Relaxed surfaces of BaBiO2Br (Cmcm)

Miller indices refer to the conventional cell with roughly a = 6.0 Å, b = 13.3 Å, c = 5.8 Å. A slab's termination, or an adsorbate's site, needn't be the most stable one. Unless it was free, the lattice is the bulk crystal's, which may come from another functional.

A (010) slab (4 Ba, 4 Bi, 4 Br and 8 O atoms), relaxed in r2SCAN+rVV10:
20
Lattice="5.7582 0 0 0 5.9663 0 0 0 28.9271" pbc="T T F"
Br 1.44 0 8.183
Ba 4.319 0 9.701
Bi 1.44 2.983 10.172
O 2.897 1.657 11.167
O 5.74 1.657 11.167
O 2.897 4.309 11.167
O 5.74 4.309 11.167
Bi 4.319 2.983 12.184
Ba 1.44 0 12.627
Br 4.319 0 14.426
Br 1.44 2.983 14.501
Ba 4.319 2.983 16.3
Bi 1.44 0 16.743
O 0.018 1.326 17.76
O 2.861 1.326 17.76
O 0.018 4.64 17.76
O 2.861 4.64 17.76
Bi 4.319 0 18.755
Ba 1.44 2.983 19.226
Br 4.319 2.983 20.745

A (130) slab (6 Ba, 6 Bi, 6 Br and 12 O atoms), relaxed in r2SCAN+rVV10:
30
Lattice="5.7582 0 0 0 11.121 0 0 0 24.5928" pbc="T T F"
Bi 1.44 1.358 7.885
Br 1.44 5.376 7.906
O 0.044 10.82 8.056
O 2.835 10.82 8.056
Ba 1.44 8.756 8.379
Ba 4.319 4.242 9.289
O 2.888 2.013 9.399
O 5.75 2.013 9.399
Bi 4.319 0.298 9.505
Br 4.319 7.733 9.717
O 2.884 4.623 11.472
O 5.753 4.623 11.472
Bi 1.44 6.278 11.514
Br 1.44 9.994 11.497
Ba 1.44 2.406 11.596
Ba 4.319 8.96 12.997
Br 4.319 1.373 13.095
Bi 4.319 5.088 13.079
O 0.005 6.743 13.121
O 2.874 6.743 13.121
Br 1.44 3.633 14.876
Bi 1.44 11.069 15.088
O 0.008 9.354 15.194
O 2.871 9.354 15.194
Ba 1.44 7.125 15.304
Ba 4.319 2.61 16.214
O 2.923 0.547 16.537
O 5.714 0.547 16.537
Br 4.319 5.991 16.687
Bi 4.319 10.008 16.708

A (010) slab (6 Ba, 6 Bi, 6 Br and 12 O atoms), relaxed in r2SCAN+rVV10 with the first 12 atoms held:
30
Lattice="5.7582 0 0 0 5.9663 0 0 0 35.5289" pbc="T T F"
Br 4.319 0 14.425
Br 1.44 2.983 14.502
Ba 4.319 2.983 16.272
Bi 1.44 0 16.779
O 0 1.339 17.764
O 2.879 1.339 17.764
O 0 4.627 17.764
O 2.879 4.627 17.764
Bi 4.319 0 18.75
Ba 1.44 2.983 19.257
Br 4.319 2.983 21.027
Br 1.44 0 21.104
Br 1.44 0 8.182
Ba 4.319 0 9.7
Bi 1.44 2.983 10.173
O 2.897 1.656 11.168
O 5.741 1.656 11.168
O 2.897 4.31 11.168
O 5.741 4.31 11.168
Bi 4.319 2.983 12.184
Ba 1.44 0 12.632
Ba 4.319 0 22.897
Bi 1.44 2.983 23.345
O 0.017 1.656 24.361
O 2.862 1.656 24.361
O 0.017 4.31 24.361
O 2.862 4.31 24.361
Bi 4.319 2.983 25.356
Ba 1.44 0 25.829
Br 4.319 0 27.347
